Relaxed structures: PtPdSi

In PtPdSi, one Pd atom in 8 was replaced by Ni or Au. All runs used one cell of 24 atoms, in which the atoms and the lattice relaxed.

PtPdSi (Pnma), relaxed in SG4 (VASP):
{"group": "Pnma", "cell": {"a": 6.363, "b": 3.707, "c": 7.237}, "sites": [["Pd", "4c", 0.0302, 0.25, 0.1571], ["Pt", "4c", 0.1411, 0.25, 0.5722], ["Si", "4c", 0.2445, 0.75, 0.3781]]}

PtPdSi (Pnma), relaxed in HSE06 (our DFT code):
{"group": "Pnma", "cell": {"a": 6.451, "b": 3.699, "c": 7.219}, "sites": [["Pd", "4c", 0.0311, 0.75, 0.1553], ["Pt", "4c", 0.1394, 0.75, 0.5743], ["Si", "4c", 0.243, 0.25, 0.3798]]}

Ni substituting for Pd in PtPdSi (Pnma), 1 in 8, relaxed in r2SCAN (our DFT code):
24
Lattice="-6.4036 3.731 -0.009 6.4036 3.731 0.009 -0.0104 -3.731 -7.2198" pbc="T T T"
Pt -2.313 0.933 -6.684
Pt 4.082 0.933 -6.665
Si -4.758 0.933 -6.377
Si 1.622 0.933 -6.352
Pd -0.189 -0.939 -6.107
Pd -0.189 2.805 -6.107
Pd -3.38 2.782 -4.709
Pd 3.024 2.815 -4.7
Si 4.854 0.933 -4.459
Si -1.61 0.933 -4.439
Pt 0.888 0.933 -4.139
Pt 0.901 4.664 -4.142
Pt -0.919 -0.916 -3.067
Pt -0.919 2.782 -3.067
Si -4.84 2.778 -2.76
Si 1.564 2.819 -2.751
Ni -3.033 0.933 -2.541
Pd 3.385 0.933 -2.486
Pd 0.198 0.933 -1.121
Pd 0.175 4.664 -1.122
Si -1.654 2.782 -0.865
Si 4.75 2.815 -0.856
Pt -4.084 2.774 -0.565
Pt 2.32 2.823 -0.556

Ni substituting for Pd in PtPdSi (Pnma), 1 in 8, relaxed in PBEsol (our DFT code):
24
Lattice="-6.3357 3.7046 -0.007 6.3357 3.7046 0.007 -0.0079 -3.7046 -7.2328" pbc="T T T"
Pt -2.28 0.926 -6.706
Pt 4.047 0.926 -6.691
Si -4.721 0.926 -6.373
Si 1.593 0.926 -6.349
Pd -0.192 -0.932 -6.102
Pd -0.192 2.784 -6.102
Pd -3.353 2.769 -4.738
Pd 2.983 2.788 -4.731
Si -1.603 0.926 -4.462
Si 4.789 0.926 -4.481
Pt 0.886 0.926 -4.133
Pt 0.899 4.631 -4.138
Pt -0.914 -0.91 -3.084
Pt -0.914 2.762 -3.084
Si -4.77 2.757 -2.75
Si 1.565 2.8 -2.743
Ni -2.989 0.926 -2.527
Pd 3.356 0.926 -2.475
Pd 0.201 0.926 -1.138
Pd 0.18 4.631 -1.139
Si -1.622 2.762 -0.88
Si 4.714 2.795 -0.873
Pt -4.047 2.755 -0.551
Pt 2.288 2.802 -0.544

Ni substituting for Pd in PtPdSi (Pnma), 1 in 8, relaxed in SG4 (VASP):
24
Lattice="-6.315 3.7029 -0.0043 6.315 3.7029 0.0043 -0.0049 -3.7029 -7.2359" pbc="T T T"
Pt -2.266 0.926 -6.717
Pt 4.041 0.926 -6.705
Si -4.705 0.926 -6.366
Si 1.59 0.926 -6.347
Pd -0.191 -0.932 -6.096
Pd -0.191 2.783 -6.096
Pd -3.343 2.768 -4.749
Pd 2.972 2.786 -4.744
Si -1.594 0.926 -4.472
Si 4.774 0.926 -4.492
Pt 0.889 0.926 -4.128
Pt 0.903 4.629 -4.131
Pt -0.913 -0.91 -3.094
Pt -0.913 2.762 -3.094
Si -4.752 2.757 -2.743
Si 1.563 2.797 -2.739
Ni -2.966 0.926 -2.507
Pd 3.348 0.926 -2.469
Pd 0.2 0.926 -1.146
Pd 0.18 4.629 -1.148
Si -1.617 2.761 -0.888
Si 4.698 2.794 -0.884
Pt -4.041 2.755 -0.539
Pt 2.274 2.799 -0.535

Ni substituting for Pd in PtPdSi (Pnma), 1 in 8, relaxed in HSE06 (our DFT code):
24
Lattice="-6.4158 3.6845 -0.007 6.4158 3.6845 0.007 -0.0081 -3.6845 -7.2207" pbc="T T T"
Pt -2.32 0.921 -6.691
Pt 4.089 0.921 -6.666
Si -4.771 0.921 -6.369
Si 1.62 0.921 -6.348
Pd -0.201 -0.924 -6.101
Pd -0.201 2.767 -6.101
Pd -3.402 2.743 -4.716
Pd 3.014 2.783 -4.709
Si -1.615 0.921 -4.453
Si 4.856 0.921 -4.466
Pt 0.893 0.921 -4.138
Pt 0.895 4.606 -4.143
Pt -0.918 -0.902 -3.073
Pt -0.918 2.744 -3.073
Si -4.842 2.74 -2.751
Si 1.574 2.786 -2.744
Ni -2.993 0.921 -2.505
Pd 3.406 0.921 -2.48
Pd 0.209 0.921 -1.128
Pd 0.184 4.606 -1.134
Si -1.655 2.744 -0.876
Si 4.761 2.783 -0.869
Pt -4.09 2.738 -0.562
Pt 2.326 2.788 -0.555

Au substituting for Pd in PtPdSi (Pnma), 1 in 8, relaxed in r2SCAN (our DFT code):
24
Lattice="-6.5213 3.7424 -0.0216 6.5213 3.7424 0.0216 -0.0247 -3.7424 -7.1995" pbc="T T T"
Pt -2.392 0.936 -6.677
Pt 4.157 0.936 -6.649
Si -4.85 0.936 -6.343
Si 1.681 0.936 -6.339
Pd -0.213 -0.936 -6.087
Pd -0.213 2.808 -6.087
Pd -3.492 2.811 -4.713
Pd 3.029 2.803 -4.692
Si -1.514 0.936 -4.537
Si 4.922 0.936 -4.441
Pt 0.9 0.936 -4.142
Pt 0.876 4.678 -4.117
Pt -0.935 -0.926 -3.069
Pt -0.935 2.797 -3.069
Si -5.006 2.839 -2.741
Si 1.516 2.774 -2.72
Au -3.076 0.936 -2.532
Pd 3.443 0.936 -2.485
Pd 0.217 0.936 -1.096
Pd 0.185 4.678 -1.098
Si -1.659 2.826 -0.843
Si 4.862 2.787 -0.821
Pt -4.16 2.799 -0.558
Pt 2.362 2.815 -0.536

Au substituting for Pd in PtPdSi (Pnma), 1 in 8, relaxed in PBEsol (our DFT code):
24
Lattice="-6.4654 3.704 -0.0236 6.4654 3.704 0.0236 -0.0266 -3.704 -7.2173" pbc="T T T"
Pt -2.371 0.926 -6.704
Pt 4.121 0.926 -6.672
Si -4.825 0.926 -6.346
Si 1.649 0.926 -6.343
Pd -0.215 -0.928 -6.093
Pd -0.215 2.78 -6.093
Pd -3.46 2.778 -4.735
Pd 3.005 2.778 -4.712
Si -1.52 0.926 -4.562
Si 4.864 0.926 -4.464
Pt 0.893 0.926 -4.146
Pt 0.872 4.63 -4.115
Pt -0.932 -0.916 -3.087
Pt -0.932 2.768 -3.087
Si 1.515 2.743 -2.713
Si -4.95 2.813 -2.736
Au -3.048 0.926 -2.523
Pd 3.414 0.926 -2.48
Pd 0.213 0.926 -1.109
Pd 0.187 4.63 -1.114
Si -1.629 2.796 -0.859
Si 4.836 2.76 -0.835
Pt -4.127 2.771 -0.552
Pt 2.338 2.785 -0.528

Au substituting for Pd in PtPdSi (Pnma), 1 in 8, relaxed in SG4 (VASP):
24
Lattice="-6.4457 3.6968 -0.0223 6.4457 3.6968 0.0223 -0.0251 -3.6968 -7.2273" pbc="T T T"
Pt -2.357 0.924 -6.72
Pt 4.113 0.924 -6.689
Si -4.81 0.924 -6.346
Si 1.644 0.924 -6.344
Pd -0.212 -0.926 -6.095
Pd -0.212 2.775 -6.095
Pd -3.449 2.772 -4.749
Pd 2.997 2.773 -4.727
Si -1.519 0.924 -4.572
Si 4.849 0.924 -4.478
Pt 0.894 0.924 -4.145
Pt 0.873 4.621 -4.114
Pt -0.933 -0.914 -3.098
Pt -0.933 2.762 -3.098
Si 1.512 2.738 -2.71
Si -4.933 2.807 -2.732
Au -3.04 0.924 -2.519
Pd 3.404 0.924 -2.477
Pd 0.212 0.924 -1.116
Pd 0.189 4.621 -1.123
Si -1.623 2.791 -0.867
Si 4.822 2.755 -0.845
Pt -4.117 2.766 -0.545
Pt 2.328 2.78 -0.523

Au substituting for Pd in PtPdSi (Pnma), 1 in 8, relaxed in HSE06 (our DFT code):
24
Lattice="-6.5235 3.6989 -0.0207 6.5235 3.6989 0.0207 -0.0237 -3.6989 -7.2058" pbc="T T T"
Pt -2.392 0.925 -6.688
Pt 4.157 0.925 -6.661
Si -4.857 0.925 -6.337
Si 1.677 0.925 -6.336
Pd -0.225 -0.926 -6.083
Pd -0.225 2.776 -6.083
Pd -3.499 2.774 -4.726
Pd 3.024 2.775 -4.705
Si -1.52 0.925 -4.553
Si 4.916 0.925 -4.455
Pt 0.898 0.925 -4.145
Pt 0.878 4.624 -4.113
Pt -0.934 -0.914 -3.076
Pt -0.934 2.764 -3.076
Si 1.52 2.737 -2.714
Si -5.003 2.811 -2.735
Au -3.066 0.925 -2.517
Pd 3.456 0.925 -2.479
Pd 0.225 0.925 -1.107
Pd 0.198 4.624 -1.11
Si -1.65 2.796 -0.851
Si 4.874 2.753 -0.831
Pt -4.162 2.767 -0.554
Pt 2.361 2.781 -0.534
